Relaxed surfaces of Ba5Ru2O10 (P63/mmc)

Miller indices refer to the conventional cell with roughly a = 6.0 Å, c = 18.0 Å. A slab's termination, or an adsorbate's site, needn't be the most stable one. Unless it was free, the lattice is the bulk crystal's, which may come from another functional.

A (10-11) slab (40 Ba, 80 O and 16 Ru atoms), relaxed in r2SCAN with the first 41 atoms held:
136
Lattice="11.9354 0 0 2.9883 18.6235 0 0 0 25.7349" pbc="T T F"
O 7.441 1.435 7.298
O 10.426 1.366 7.293
Ba 8.969 3.637 7.332
O 11.989 3.694 7.318
O 5.896 3.827 7.279
Ba 14.248 17.665 7.349
O 1.326 1.142 7.371
O 4.604 1.247 7.381
Ba 2.951 3.544 7.366
O 3.053 10.492 7.367
O 8.875 10.487 7.365
Ba 9.559 17.757 7.4
O 11.943 8.429 7.517
Ba 11.934 10.766 7.473
Ba 5.975 11.002 7.693
Ba 2.611 7.866 7.974
Ba 9.313 7.884 7.983
Ru 11.9 1.992 8.294
Ru 5.976 2.117 8.287
O 11.899 17.192 8.389
O 10.504 5.746 8.636
O 4.54 5.968 8.598
O 7.348 5.989 8.567
O 1.472 5.706 8.656
Ba 11.911 14.707 8.696
Ba 5.964 14.975 8.745
O 2.925 15.228 8.721
O 8.985 15.208 8.703
O 10.301 12.592 8.847
O 4.363 12.63 8.859
O 7.565 12.615 8.856
O 13.575 12.605 8.852
Ru 5.956 4.786 9.032
Ru 11.935 4.619 9.102
Ru 2.975 11.091 9.141
Ru 8.958 11.095 9.141
O 4.64 3.173 9.439
O 7.31 3.236 9.403
O 1.301 3.015 9.502
O 10.581 3.088 9.478
O 5.85 16.975 9.935
O 11.744 0.445 9.507
O 6.101 0.612 9.549
O 4.404 9.87 9.581
O 7.53 9.864 9.577
O 10.315 9.913 9.646
O 1.62 9.911 9.652
Ba 2.992 0.816 9.814
Ba 8.959 0.874 9.823
Ru 2.98 13.73 9.922
Ru 8.935 13.703 9.89
Ba 5.963 7.898 10.035
Ba 11.931 7.815 10.125
Ba 3.176 16.968 10.813
Ba 8.838 16.953 10.841
O 11.935 5.024 10.948
O 5.961 5.307 10.902
O 7.53 14.421 10.931
O 10.356 14.46 10.921
Ba 2.918 4.901 11.009
Ba 9.008 4.901 10.995
O 2.983 12.004 11.009
O 8.936 11.998 11.005
O 4.345 14.46 11.023
O 13.536 14.53 10.99
Ba 11.927 11.89 11.303
Ba 5.952 11.905 11.39
O 2.25 7.163 11.616
O 9.653 7.178 11.564
Ba 5.975 2.425 11.871
Ba 11.934 2.46 11.96
O 8.956 2.278 12.279
O 3.018 2.368 12.332
Ba 2.914 9.421 12.284
Ba 8.998 9.43 12.272
O 11.918 9.376 12.33
O 13.328 18.361 12.33
O 10.582 18.459 12.257
O 7.387 18.598 12.316
O 5.959 8.942 12.374
Ba 6.111 16.008 12.449
O 4.58 18.521 12.39
Ba 11.774 15.959 12.458
Ba 11.927 6.578 13.081
Ba 5.978 6.404 13.282
O 8.849 16.015 13.263
Ru 8.954 0.55 13.371
Ru 3.014 0.649 13.42
Ba 2.98 13.447 13.457
Ba 8.899 13.543 13.475
O 10.3 4.394 13.621
O 1.631 4.437 13.664
O 7.511 4.384 13.687
O 5.846 13.689 13.691
O 4.414 4.476 13.806
O 4.627 11.041 13.818
O 7.279 11.094 13.802
O 13.291 11.308 13.838
O 10.604 11.394 13.81
O 12.14 13.963 13.873
Ru 8.946 3.193 14.14
Ru 2.992 3.253 14.21
Ru 5.964 9.481 14.242
Ru 11.914 9.795 14.18
O 7.58 1.657 14.427
O 10.29 1.687 14.434
O 1.655 1.746 14.492
O 4.38 1.727 14.506
Ba 8.948 18.051 14.511
Ba 3.029 18.242 14.54
O 1.407 8.638 14.598
O 10.445 8.674 14.57
O 6.01 17.749 14.594
O 11.939 17.679 14.588
O 4.557 8.295 14.687
O 7.384 8.304 14.666
Ru 5.949 12.173 14.946
Ru 11.948 12.39 15.049
O 3.096 15.75 14.996
Ba 2.481 6.423 15.376
Ba 9.451 6.422 15.371
Ba 6.004 3.318 15.614
Ba 11.923 3.537 15.743
O 11.901 5.93 15.752
O 8.907 3.796 15.917
Ba 2.934 10.687 15.923
Ba 8.988 10.793 15.885
O 4.485 12.869 15.915
O 7.319 13.043 15.861
Ba 5.393 15.177 15.892
O 2.973 3.839 15.987
O 6.006 10.467 15.964
O 11.854 10.654 15.989
O 10.576 13.213 15.964
Ba 12.709 15.336 16
O 13.422 12.97 16.069

A (10-11) slab with NH3 added as an adsorbate (40 Ba, 3 H, 1 N, 80 O and 16 Ru atoms), relaxed in r2SCAN with the first 41 atoms held:
140
Lattice="11.9354 0 0 2.9883 18.6235 0 0 0 25.7349" pbc="T T F"
O 7.441 1.435 7.298
O 10.426 1.366 7.293
Ba 8.969 3.637 7.332
O 11.989 3.694 7.318
O 5.896 3.827 7.279
Ba 14.248 17.665 7.349
O 1.326 1.142 7.371
O 4.604 1.247 7.381
Ba 2.951 3.544 7.366
O 3.053 10.492 7.367
O 8.875 10.487 7.365
Ba 9.559 17.757 7.4
O 11.943 8.429 7.517
Ba 11.934 10.766 7.473
Ba 5.975 11.002 7.693
Ba 2.611 7.866 7.974
Ba 9.313 7.884 7.983
Ru 11.9 1.992 8.294
Ru 5.976 2.117 8.287
O 11.899 17.192 8.389
O 10.504 5.746 8.636
O 4.54 5.968 8.598
O 7.348 5.989 8.567
O 1.472 5.706 8.656
Ba 11.911 14.707 8.696
Ba 5.964 14.975 8.745
O 2.925 15.228 8.721
O 8.985 15.208 8.703
O 10.301 12.592 8.847
O 4.363 12.63 8.859
O 7.565 12.615 8.856
O 13.575 12.605 8.852
Ru 5.956 4.786 9.032
Ru 11.935 4.619 9.102
Ru 2.975 11.091 9.141
Ru 8.958 11.095 9.141
O 4.64 3.173 9.439
O 7.31 3.236 9.403
O 1.301 3.015 9.502
O 10.581 3.088 9.478
O 5.85 16.975 9.935
O 11.744 0.445 9.507
O 6.1 0.61 9.547
O 4.404 9.87 9.582
O 7.531 9.862 9.58
O 10.314 9.91 9.647
O 1.619 9.911 9.653
Ba 2.994 0.818 9.816
Ba 8.956 0.874 9.822
Ru 2.981 13.731 9.923
Ru 8.935 13.704 9.89
Ba 5.96 7.895 10.041
Ba 11.934 7.814 10.122
Ba 3.176 16.969 10.814
Ba 8.835 16.957 10.844
O 11.937 5.028 10.946
O 5.964 5.311 10.9
O 7.528 14.418 10.934
O 10.356 14.458 10.922
Ba 2.922 4.901 11.013
Ba 9.007 4.895 10.995
O 2.985 12.003 11.01
O 8.936 11.997 11.004
O 4.347 14.458 11.023
O 13.535 14.528 10.99
Ba 11.928 11.894 11.301
Ba 5.95 11.92 11.39
O 2.251 7.17 11.61
O 9.654 7.169 11.598
Ba 5.968 2.433 11.884
Ba 11.935 2.46 11.956
O 8.966 2.266 12.264
O 2.993 2.354 12.322
Ba 2.91 9.426 12.281
Ba 9.007 9.433 12.272
O 11.92 9.378 12.329
O 13.322 18.342 12.329
O 10.577 18.456 12.253
O 7.379 18.594 12.317
O 5.943 8.931 12.398
O 4.573 18.508 12.401
Ba 6.112 16.014 12.452
Ba 11.773 15.963 12.455
Ba 11.925 6.577 13.073
Ba 5.988 6.39 13.294
O 8.846 16.02 13.266
Ru 8.951 0.545 13.366
Ru 3.01 0.646 13.425
Ba 2.978 13.453 13.46
Ba 8.906 13.553 13.474
O 10.321 4.373 13.602
O 1.627 4.434 13.664
O 7.542 4.388 13.653
O 4.412 4.452 13.718
O 5.829 13.689 13.697
O 4.624 11.031 13.843
O 7.273 11.099 13.79
O 13.293 11.311 13.836
O 10.605 11.396 13.808
O 12.137 13.963 13.867
Ru 8.955 3.179 14.121
Ru 2.999 3.249 14.191
Ru 11.916 9.796 14.18
Ru 5.983 9.498 14.251
O 7.583 1.665 14.412
O 10.294 1.674 14.427
O 1.66 1.745 14.507
O 4.382 1.735 14.487
Ba 8.947 18.068 14.514
Ba 3.028 18.24 14.54
O 1.413 8.642 14.597
O 10.451 8.677 14.573
O 6.009 17.748 14.604
O 11.927 17.678 14.589
O 7.41 8.333 14.677
O 4.594 8.283 14.771
Ru 5.952 12.18 14.956
Ru 11.949 12.396 15.044
O 3.085 15.746 14.997
Ba 9.428 6.394 15.32
Ba 2.442 6.406 15.375
Ba 6.006 3.411 15.623
Ba 11.912 3.524 15.731
O 11.891 5.923 15.747
O 8.93 3.786 15.897
Ba 2.92 10.695 15.931
Ba 8.999 10.797 15.881
O 4.496 12.865 15.938
O 7.328 13.053 15.852
Ba 5.38 15.188 15.896
O 3.02 3.858 15.964
H 5.412 7.206 16.017
O 6.047 10.475 15.977
O 11.858 10.661 15.989
O 10.58 13.223 15.959
Ba 12.693 15.344 15.995
O 13.423 12.978 16.063
N 5.82 6.433 16.593
H 6.574 6.899 17.091
H 5.13 6.214 17.309

A (10-11) slab with NH3 added as an adsorbate (40 Ba, 3 H, 1 N, 80 O and 16 Ru atoms), relaxed in r2SCAN with the first 41 atoms held:
140
Lattice="11.9354 0 0 2.9883 18.6235 0 0 0 25.7349" pbc="T T F"
O 7.441 1.435 7.298
O 10.426 1.366 7.293
Ba 8.969 3.637 7.332
O 11.989 3.694 7.318
O 5.896 3.827 7.279
Ba 14.248 17.665 7.349
O 1.326 1.142 7.371
O 4.604 1.247 7.381
Ba 2.951 3.544 7.366
O 3.053 10.492 7.367
O 8.875 10.487 7.365
Ba 9.559 17.757 7.4
O 11.943 8.429 7.517
Ba 11.934 10.766 7.473
Ba 5.975 11.002 7.693
Ba 2.611 7.866 7.974
Ba 9.313 7.884 7.983
Ru 11.9 1.992 8.294
Ru 5.976 2.117 8.287
O 11.899 17.192 8.389
O 10.504 5.746 8.636
O 4.54 5.968 8.598
O 7.348 5.989 8.567
O 1.472 5.706 8.656
Ba 11.911 14.707 8.696
Ba 5.964 14.975 8.745
O 2.925 15.228 8.721
O 8.985 15.208 8.703
O 10.301 12.592 8.847
O 4.363 12.63 8.859
O 7.565 12.615 8.856
O 13.575 12.605 8.852
Ru 5.956 4.786 9.032
Ru 11.935 4.619 9.102
Ru 2.975 11.091 9.141
Ru 8.958 11.095 9.141
O 4.64 3.173 9.439
O 7.31 3.236 9.403
O 1.301 3.015 9.502
O 10.581 3.088 9.478
O 5.85 16.975 9.935
O 11.744 0.444 9.507
O 6.101 0.612 9.551
O 1.616 9.916 9.648
O 4.405 9.871 9.58
O 7.53 9.864 9.576
O 10.312 9.909 9.643
Ba 2.993 0.815 9.816
Ba 8.961 0.873 9.826
Ru 2.981 13.731 9.924
Ru 8.936 13.704 9.891
Ba 5.96 7.897 10.027
Ba 11.933 7.81 10.125
Ba 3.177 16.966 10.818
Ba 8.842 16.951 10.848
O 11.938 5.022 10.949
O 5.963 5.304 10.901
O 7.53 14.421 10.935
O 10.357 14.461 10.924
Ba 2.923 4.903 11.001
Ba 9.018 4.895 11
O 2.984 12.003 11.009
O 8.938 11.998 11.005
O 4.347 14.459 11.024
O 13.535 14.529 10.992
Ba 11.931 11.891 11.293
Ba 5.96 11.91 11.39
O 2.269 7.178 11.544
O 9.654 7.164 11.589
Ba 5.972 2.424 11.873
Ba 11.941 2.458 11.965
O 8.97 2.277 12.285
O 3.021 2.375 12.337
Ba 2.926 9.421 12.261
Ba 9.003 9.423 12.265
O 11.898 9.388 12.299
O 13.332 18.353 12.337
O 10.586 18.458 12.26
O 7.386 18.598 12.321
O 5.966 8.942 12.364
O 4.579 18.529 12.395
Ba 11.78 15.948 12.474
Ba 6.112 16.008 12.457
Ba 11.964 6.575 13.094
Ba 5.989 6.401 13.267
O 8.851 16.011 13.271
Ru 8.96 0.546 13.376
Ru 3.015 0.655 13.425
Ba 2.988 13.421 13.474
Ba 8.91 13.535 13.479
O 10.33 4.385 13.637
O 7.541 4.401 13.7
O 1.644 4.456 13.682
O 5.842 13.684 13.7
O 4.439 4.471 13.801
O 4.635 11.029 13.821
O 7.287 11.093 13.79
O 13.299 11.294 13.829
O 10.608 11.383 13.822
O 12.135 13.942 13.891
Ru 8.964 3.188 14.148
Ru 11.922 9.785 14.149
Ru 3.002 3.266 14.216
Ru 5.98 9.479 14.23
O 7.586 1.662 14.428
O 10.297 1.68 14.443
O 4.386 1.73 14.507
O 1.661 1.76 14.5
O 1.419 8.609 14.499
Ba 8.951 18.052 14.513
O 7.404 8.303 14.646
O 10.465 8.658 14.561
O 11.937 17.678 14.594
O 6.005 17.754 14.599
Ba 3.037 18.243 14.551
O 4.576 8.288 14.68
Ru 5.957 12.162 14.95
O 3.093 15.741 15.003
Ru 11.963 12.362 15.059
Ba 9.416 6.419 15.323
Ba 2.565 6.481 15.434
Ba 6.013 3.32 15.617
Ba 11.941 3.575 15.747
O 11.889 5.987 15.815
O 8.929 3.789 15.924
Ba 2.944 10.61 15.938
Ba 8.987 10.775 15.88
O 4.498 12.844 15.928
O 7.331 13.031 15.858
Ba 5.386 15.161 15.899
O 2.999 3.852 15.991
O 6.034 10.451 15.959
O 11.885 10.604 15.995
O 10.598 13.178 15.988
Ba 12.716 15.312 16.009
O 13.439 12.942 16.071
H 12.432 7.363 16.986
H 12.551 8.978 17.128
N 12.995 8.112 17.448
H 12.841 8.036 18.447

A (10-11) slab with NH3 added as an adsorbate (40 Ba, 3 H, 1 N, 80 O and 16 Ru atoms), relaxed in r2SCAN with the first 41 atoms held:
140
Lattice="11.9354 0 0 2.9883 18.6235 0 0 0 25.7349" pbc="T T F"
O 7.441 1.435 7.298
O 10.426 1.366 7.293
Ba 8.969 3.637 7.332
O 11.989 3.694 7.318
O 5.896 3.827 7.279
Ba 14.248 17.665 7.349
O 1.326 1.142 7.371
O 4.604 1.247 7.381
Ba 2.951 3.544 7.366
O 3.053 10.492 7.367
O 8.875 10.487 7.365
Ba 9.559 17.757 7.4
O 11.943 8.429 7.517
Ba 11.934 10.766 7.473
Ba 5.975 11.002 7.693
Ba 2.611 7.866 7.974
Ba 9.313 7.884 7.983
Ru 11.9 1.992 8.294
Ru 5.976 2.117 8.287
O 11.899 17.192 8.389
O 10.504 5.746 8.636
O 4.54 5.968 8.598
O 7.348 5.989 8.567
O 1.472 5.706 8.656
Ba 11.911 14.707 8.696
Ba 5.964 14.975 8.745
O 2.925 15.228 8.721
O 8.985 15.208 8.703
O 10.301 12.592 8.847
O 4.363 12.63 8.859
O 7.565 12.615 8.856
O 13.575 12.605 8.852
Ru 5.956 4.786 9.032
Ru 11.935 4.619 9.102
Ru 2.975 11.091 9.141
Ru 8.958 11.095 9.141
O 4.64 3.173 9.439
O 7.31 3.236 9.403
O 1.301 3.015 9.502
O 10.581 3.088 9.478
O 5.85 16.975 9.935
O 11.742 0.443 9.507
O 6.101 0.612 9.551
O 1.625 9.906 9.65
O 4.404 9.869 9.581
O 7.53 9.867 9.575
O 10.322 9.92 9.641
Ba 2.991 0.816 9.816
Ba 8.96 0.872 9.826
Ru 2.98 13.731 9.924
Ru 8.936 13.704 9.892
Ba 5.971 7.897 10.029
Ba 11.929 7.811 10.122
Ba 8.84 16.949 10.847
Ba 3.172 16.966 10.818
O 11.931 5.022 10.949
O 5.959 5.305 10.901
O 7.529 14.421 10.932
O 10.359 14.461 10.921
Ba 2.911 4.896 11.015
Ba 9.005 4.901 10.987
O 2.983 12.003 11.009
O 8.937 11.998 11.005
O 4.344 14.459 11.025
O 13.534 14.528 10.994
Ba 11.926 11.894 11.295
Ba 5.949 11.912 11.392
O 9.624 7.198 11.479
O 2.25 7.146 11.648
Ba 5.979 2.418 11.87
Ba 11.926 2.458 11.964
Ba 8.994 9.434 12.245
O 8.956 2.279 12.283
O 3.012 2.363 12.336
Ba 2.913 9.415 12.272
O 11.938 9.388 12.3
O 13.325 18.36 12.338
O 10.579 18.459 12.261
O 7.383 18.591 12.324
O 5.965 8.94 12.368
O 4.573 18.515 12.393
Ba 11.767 15.949 12.478
Ba 6.112 16.002 12.453
Ba 11.89 6.569 13.1
Ba 5.982 6.4 13.267
O 8.865 16.004 13.271
Ru 3.007 0.642 13.423
Ru 8.951 0.552 13.378
Ba 2.975 13.435 13.463
Ba 8.906 13.523 13.508
O 10.293 4.405 13.631
O 1.608 4.425 13.669
O 7.492 4.373 13.68
O 5.842 13.686 13.7
O 4.39 4.491 13.819
O 4.624 11.035 13.813
O 7.275 11.088 13.798
O 13.291 11.301 13.844
O 10.6 11.372 13.814
O 12.124 13.94 13.892
Ru 8.939 3.202 14.144
Ru 2.977 3.245 14.214
Ru 5.964 9.481 14.231
Ru 11.92 9.783 14.151
O 7.575 1.659 14.431
O 10.283 1.694 14.442
O 1.646 1.74 14.497
O 4.371 1.726 14.508
O 10.454 8.64 14.486
Ba 8.947 18.047 14.513
Ba 3.02 18.241 14.549
O 1.41 8.624 14.579
O 6.001 17.743 14.599
O 11.931 17.682 14.596
O 4.563 8.284 14.675
O 7.393 8.314 14.664
Ru 5.949 12.165 14.951
O 3.078 15.74 15.004
Ru 11.935 12.362 15.062
Ba 2.531 6.418 15.312
Ba 9.383 6.491 15.458
Ba 5.996 3.315 15.615
Ba 11.912 3.572 15.744
O 11.926 5.983 15.795
O 8.893 3.81 15.918
Ba 2.942 10.67 15.92
Ba 8.973 10.684 15.893
O 4.48 12.856 15.917
O 7.315 13.024 15.869
Ba 5.374 15.167 15.901
O 2.948 3.831 15.989
O 5.999 10.452 15.96
O 11.851 10.602 15.992
O 10.565 13.178 15.977
Ba 12.701 15.312 16.01
O 13.407 12.943 16.086
H 11.467 7.354 16.976
H 11.308 8.977 17.113
N 10.904 8.097 17.451
H 11.088 8.036 18.446

A (10-11) slab with NH3 added as an adsorbate (40 Ba, 3 H, 1 N, 80 O and 16 Ru atoms), relaxed in r2SCAN with the first 41 atoms held:
140
Lattice="11.9354 0 0 2.9883 18.6235 0 0 0 25.7349" pbc="T T F"
O 7.441 1.435 7.298
O 10.426 1.366 7.293
Ba 8.969 3.637 7.332
O 11.989 3.694 7.318
O 5.896 3.827 7.279
Ba 14.248 17.665 7.349
O 1.326 1.142 7.371
O 4.604 1.247 7.381
Ba 2.951 3.544 7.366
O 3.053 10.492 7.367
O 8.875 10.487 7.365
Ba 9.559 17.757 7.4
O 11.943 8.429 7.517
Ba 11.934 10.766 7.473
Ba 5.975 11.002 7.693
Ba 2.611 7.866 7.974
Ba 9.313 7.884 7.983
Ru 11.9 1.992 8.294
Ru 5.976 2.117 8.287
O 11.899 17.192 8.389
O 10.504 5.746 8.636
O 4.54 5.968 8.598
O 7.348 5.989 8.567
O 1.472 5.706 8.656
Ba 11.911 14.707 8.696
Ba 5.964 14.975 8.745
O 2.925 15.228 8.721
O 8.985 15.208 8.703
O 10.301 12.592 8.847
O 4.363 12.63 8.859
O 7.565 12.615 8.856
O 13.575 12.605 8.852
Ru 5.956 4.786 9.032
Ru 11.935 4.619 9.102
Ru 2.975 11.091 9.141
Ru 8.958 11.095 9.141
O 4.64 3.173 9.439
O 7.31 3.236 9.403
O 1.301 3.015 9.502
O 10.581 3.088 9.478
O 5.85 16.975 9.935
O 11.744 0.444 9.506
O 6.101 0.612 9.549
O 4.404 9.87 9.581
O 7.531 9.863 9.577
O 10.317 9.914 9.646
O 1.62 9.911 9.651
Ba 2.993 0.816 9.813
Ba 8.96 0.872 9.821
Ru 2.98 13.73 9.923
Ru 8.935 13.704 9.891
Ba 5.963 7.898 10.033
Ba 11.931 7.814 10.123
Ba 3.177 16.968 10.815
Ba 8.838 16.952 10.843
O 11.936 5.025 10.948
O 5.961 5.306 10.902
O 7.528 14.421 10.932
O 10.356 14.461 10.923
Ba 2.92 4.901 11.007
Ba 9.009 4.903 10.991
O 2.983 12.004 11.009
O 8.936 11.998 11.006
O 4.345 14.459 11.023
O 13.534 14.528 10.995
Ba 11.922 11.888 11.299
Ba 5.95 11.908 11.389
O 2.254 7.162 11.615
O 9.654 7.183 11.552
Ba 5.978 2.423 11.867
Ba 11.934 2.463 11.956
O 8.959 2.284 12.274
O 3.029 2.376 12.334
Ba 2.911 9.421 12.279
Ba 8.996 9.429 12.266
O 11.929 9.379 12.327
O 13.331 18.362 12.326
O 10.585 18.459 12.253
O 7.394 18.603 12.315
O 5.959 8.942 12.373
O 4.587 18.529 12.384
Ba 6.109 16.009 12.453
Ba 11.772 15.954 12.468
Ba 11.931 6.578 13.079
Ba 5.983 6.406 13.281
O 8.844 16.014 13.268
Ru 8.958 0.555 13.365
Ru 3.022 0.654 13.417
Ba 2.981 13.454 13.455
Ba 8.901 13.539 13.484
O 10.303 4.399 13.62
O 1.633 4.44 13.665
O 7.516 4.388 13.688
O 5.84 13.685 13.689
O 4.415 4.487 13.821
O 4.618 11.036 13.817
O 7.271 11.095 13.799
O 10.601 11.38 13.807
O 13.282 11.326 13.852
O 12.093 13.96 13.903
Ru 8.95 3.195 14.136
Ru 2.994 3.256 14.214
Ru 5.961 9.481 14.239
Ru 11.914 9.791 14.178
O 7.582 1.661 14.42
O 10.295 1.69 14.428
O 1.659 1.749 14.49
O 4.385 1.732 14.507
Ba 8.953 18.053 14.512
Ba 3.044 18.249 14.53
O 1.415 8.641 14.594
O 10.451 8.663 14.56
O 11.938 17.691 14.584
O 6.016 17.757 14.594
O 4.56 8.289 14.688
O 7.389 8.312 14.664
Ru 5.939 12.171 14.947
O 3.137 15.754 14.953
Ru 11.929 12.386 15.06
Ba 2.488 6.422 15.373
Ba 9.455 6.415 15.373
Ba 6.011 3.32 15.615
Ba 11.927 3.536 15.744
O 11.903 5.931 15.753
O 8.912 3.794 15.916
Ba 2.927 10.683 15.919
Ba 8.969 10.761 15.873
O 4.47 12.867 15.911
O 7.303 13.038 15.867
Ba 5.4 15.175 15.893
O 2.965 3.838 15.992
O 6 10.464 15.964
O 11.853 10.64 15.99
O 10.504 13.14 15.983
Ba 12.735 15.395 16.011
O 13.371 12.969 16.109
H 11.053 13.685 17.673
N 11.603 14.152 18.418
H 12.314 13.473 18.672
H 11 14.267 19.223

A (10-11) slab with NH3 added as an adsorbate (40 Ba, 3 H, 1 N, 80 O and 16 Ru atoms), relaxed in r2SCAN with the first 41 atoms held:
140
Lattice="11.9354 0 0 2.9883 18.6235 0 0 0 25.7349" pbc="T T F"
O 7.441 1.435 7.298
O 10.426 1.366 7.293
Ba 8.969 3.637 7.332
O 11.989 3.694 7.318
O 5.896 3.827 7.279
Ba 14.248 17.665 7.349
O 1.326 1.142 7.371
O 4.604 1.247 7.381
Ba 2.951 3.544 7.366
O 3.053 10.492 7.367
O 8.875 10.487 7.365
Ba 9.559 17.757 7.4
O 11.943 8.429 7.517
Ba 11.934 10.766 7.473
Ba 5.975 11.002 7.693
Ba 2.611 7.866 7.974
Ba 9.313 7.884 7.983
Ru 11.9 1.992 8.294
Ru 5.976 2.117 8.287
O 11.899 17.192 8.389
O 10.504 5.746 8.636
O 4.54 5.968 8.598
O 7.348 5.989 8.567
O 1.472 5.706 8.656
Ba 11.911 14.707 8.696
Ba 5.964 14.975 8.745
O 2.925 15.228 8.721
O 8.985 15.208 8.703
O 10.301 12.592 8.847
O 4.363 12.63 8.859
O 7.565 12.615 8.856
O 13.575 12.605 8.852
Ru 5.956 4.786 9.032
Ru 11.935 4.619 9.102
Ru 2.975 11.091 9.141
Ru 8.958 11.095 9.141
O 4.64 3.173 9.439
O 7.31 3.236 9.403
O 1.301 3.015 9.502
O 10.581 3.088 9.478
O 5.85 16.975 9.935
O 11.743 0.445 9.506
O 6.098 0.608 9.542
O 4.406 9.873 9.586
O 7.53 9.864 9.587
O 10.321 9.919 9.648
O 1.619 9.916 9.658
Ba 2.993 0.819 9.815
Ba 8.95 0.881 9.823
Ru 2.979 13.732 9.921
Ru 8.938 13.704 9.889
Ba 11.938 7.799 10.126
Ba 5.96 7.881 10.061
Ba 3.163 16.972 10.809
Ba 8.835 16.967 10.839
O 11.938 5.032 10.947
O 5.965 5.315 10.903
O 7.529 14.413 10.938
O 10.36 14.454 10.919
Ba 2.923 4.897 11.011
Ba 9.003 4.903 10.998
O 2.986 12.004 11.011
O 8.94 11.999 11.004
O 4.35 14.454 11.021
O 13.536 14.524 10.993
Ba 11.933 11.898 11.295
Ba 5.942 11.962 11.355
O 9.66 7.194 11.531
O 2.274 7.184 11.586
Ba 5.959 2.452 11.905
Ba 11.926 2.459 11.952
Ba 9.053 9.434 12.249
O 10.569 18.464 12.244
O 2.951 2.308 12.295
O 8.957 2.272 12.256
Ba 2.896 9.435 12.268
O 11.922 9.368 12.339
O 13.311 18.347 12.316
O 7.363 18.564 12.318
O 5.898 8.956 12.431
Ba 6.111 16.023 12.437
O 4.557 18.457 12.407
Ba 11.762 15.982 12.452
Ba 11.932 6.556 13.103
O 8.899 16.025 13.26
Ru 2.991 0.616 13.422
Ru 8.94 0.557 13.358
Ba 5.954 6.368 13.371
Ba 2.968 13.47 13.452
Ba 8.935 13.574 13.456
O 4.372 4.402 13.643
O 7.525 4.384 13.644
O 10.3 4.392 13.608
O 1.602 4.411 13.653
O 7.292 11.128 13.749
O 5.805 13.726 13.712
O 13.3 11.304 13.837
O 10.611 11.384 13.817
O 12.122 13.951 13.848
O 4.64 11.073 13.858
Ru 8.935 3.187 14.12
Ru 2.973 3.211 14.156
Ru 6.069 9.626 14.218
Ru 11.925 9.775 14.192
O 7.578 1.666 14.4
O 10.285 1.678 14.417
O 1.631 1.71 14.49
O 4.357 1.71 14.461
Ba 8.948 18.085 14.511
Ba 2.992 18.236 14.53
O 1.422 8.625 14.607
O 10.457 8.662 14.588
O 5.998 17.717 14.613
O 11.925 17.681 14.582
O 7.402 8.396 14.665
O 4.538 8.388 14.838
Ru 5.954 12.238 14.974
Ru 11.956 12.394 15.031
O 3.061 15.74 15.008
Ba 9.428 6.367 15.422
Ba 2.47 6.329 15.46
H 4.921 7.785 15.527
Ba 5.956 3.458 15.671
Ba 11.896 3.486 15.73
O 11.873 5.89 15.792
O 7.352 13.104 15.828
O 2.99 3.796 15.936
O 8.931 3.773 15.898
Ba 2.888 10.713 15.943
Ba 9.033 10.832 15.903
Ba 5.362 15.263 15.891
O 6.141 10.527 15.972
O 11.88 10.661 15.994
O 4.526 12.884 15.981
O 13.433 12.991 16.041
O 10.588 13.215 15.96
Ba 12.662 15.352 15.988
N 5.603 6.201 16.304
H 6.276 6.922 16.574
H 5.185 5.948 17.202
